Relaxed surfaces of Hf3Te2 (I4/mmm)

Miller indices refer to the conventional cell with roughly a = 3.7 Å, c = 18.7 Å. A slab's termination, or an adsorbate's site, needn't be the most stable one. Unless it was free, the lattice is the bulk crystal's, which may come from another functional.

A (001) slab (Hf3Te2), relaxed in RPBE:
5
Lattice="3.6849 0 0 0 3.6849 0 0 0 21.1151" pbc="T T F"
Te 0 0 7.452
Hf 1.842 1.842 8.83
Hf 0 0 10.558
Hf 1.842 1.842 12.285
Te 0 0 13.664

A (001) slab with O added as an adsorbate (Hf6OTe4), relaxed in RPBE with the first 6 atoms held:
11
Lattice="3.6849 3.6849 0 -3.6849 3.6849 0 0 0 21.1151" pbc="T T F"
Te 0 0 6.202
Te 0 3.685 6.202
Hf -1.842 1.842 7.58
Hf 1.842 1.842 7.58
Hf 0 0 9.308
Hf 0 3.685 9.308
O -1.842 3.685 10.342
Hf 1.842 1.896 11.244
Hf 1.842 5.474 11.244
Te 0.04 3.685 12.733
Te 3.644 3.685 12.733

A (001) slab with H2O added as an adsorbate (H2Hf6OTe4), relaxed in RPBE with the first 6 atoms held:
13
Lattice="3.6849 3.6849 0 -3.6849 3.6849 0 0 0 21.1151" pbc="T T F"
Te 0 0 6.202
Te 0 3.685 6.202
Hf -1.842 1.842 7.58
Hf 1.842 1.842 7.58
Hf 0 0 9.308
Hf 0 3.685 9.308
Hf -1.843 1.842 11.032
Hf 1.842 1.842 11.033
Te -0.001 3.685 12.418
Te 3.684 3.684 12.418
O 1.827 1.842 16.555
H 1.226 2.605 16.55
H -2.459 4.765 16.55
